Relaxed crystal structures

Ag2Au3 (P4/m), relaxed in r2SCAN:
{"group": "P4/m", "cell": {"a": 6.457, "c": 4.174}, "sites": [["Ag", "4j", 0.2002, 0.4001, 0], ["Au", "1a", 0, 0, 0], ["Au", "1d", 0.5, 0.5, 0.5], ["Au", "4k", 0.1006, 0.6989, 0.5]]}

PdAgAu2 (P4/mmm), relaxed in r2SCAN:
{"group": "P4/mmm", "cell": {"a": 4.063, "c": 4.058}, "sites": [["Pd", "1a", 0, 0, 0], ["Ag", "1c", 0.5, 0.5, 0], ["Au", "2e", 0, 0.5, 0.5]]}

PdAgAu (Cmmm), relaxed in r2SCAN:
{"group": "Cmmm", "cell": {"a": 12.298, "b": 4.095, "c": 3.931}, "sites": [["Pd", "4g", 0.3323, 0, 0], ["Au", "4h", 0.1677, 0, 0.5], ["Ag", "2a", 0, 0, 0], ["Ag", "2c", 0.5, 0, 0.5]]}

Pd2AgAu2 (Cmmm), relaxed in r2SCAN:
{"group": "Cmmm", "cell": {"a": 20.348, "b": 3.972, "c": 4.053}, "sites": [["Pd", "4g", 0.3988, 0, 0], ["Pd", "4h", 0.2994, 0, 0.5], ["Au", "4h", 0.101, 0, 0.5], ["Au", "4g", 0.2002, 0, 0], ["Ag", "2a", 0, 0, 0], ["Ag", "2c", 0.5, 0, 0.5]]}

Pd3Ag2Au3 (I-4m2), relaxed in r2SCAN:
{"group": "I-4m2", "cell": {"a": 4.013, "c": 16.304}, "sites": [["Pd", "2a", 0, 0, 0], ["Au", "2b", 0, 0, 0.5], ["Pd", "4f", 0, 0.5, 0.1238], ["Au", "4f", 0, 0.5, 0.8758], ["Ag", "4e", 0, 0, 0.2504]]}

PdAgAu (I41/amd), relaxed in r2SCAN:
{"group": "I4_1/amd", "origin": 1, "cell": {"a": 4.012, "c": 24.594}, "sites": [["Pd", "8e", 0, 0, 0.0841], ["Ag", "8e", 0, 0, 0.2503], ["Au", "8e", 0, 0, 0.4164]]}

Pd5Ag2Au5 (P-4m2), relaxed in r2SCAN:
{"group": "P-4m2", "cell": {"a": 4.007, "c": 12.209}, "sites": [["Pd", "1a", 0, 0, 0], ["Au", "1b", 0.5, 0.5, 0], ["Pd", "2g", 0, 0.5, 0.1658], ["Au", "2g", 0, 0.5, 0.8345], ["Pd", "2f", 0.5, 0.5, 0.3311], ["Au", "2e", 0, 0, 0.3314], ["Ag", "2g", 0, 0.5, 0.5004]]}

Pd5Ag3Au4 (P-4m2), relaxed in r2SCAN:
{"group": "P-4m2", "cell": {"a": 4.012, "c": 12.163}, "sites": [["Pd", "1a", 0, 0, 0], ["Ag", "1b", 0.5, 0.5, 0], ["Pd", "2g", 0, 0.5, 0.1659], ["Au", "2g", 0, 0.5, 0.8359], ["Pd", "2f", 0.5, 0.5, 0.3307], ["Au", "2e", 0, 0, 0.3311], ["Ag", "2g", 0, 0.5, 0.5004]]}

Pd5Ag3Au4 (Pmm2), relaxed in r2SCAN:
{"group": "Pmm2", "cell": {"a": 3.976, "b": 4.053, "c": 12.145}, "sites": [["Pd", "1a", 0, 0, 0], ["Ag", "1d", 0.5, 0.5, 0.0006], ["Pd", "1b", 0, 0.5, 0.1668], ["Au", "1c", 0.5, 0, 0.1649], ["Pd", "1a", 0, 0, 0.3316], ["Au", "1d", 0.5, 0.5, 0.3322], ["Ag", "1b", 0, 0.5, 0.5009], ["Ag", "1c", 0.5, 0, 0.4999], ["Pd", "1d", 0.5, 0.5, 0.6697], ["Au", "1a", 0, 0, 0.6687], ["Pd", "1c", 0.5, 0, 0.8341], ["Au", "1b", 0, 0.5, 0.8358]]}
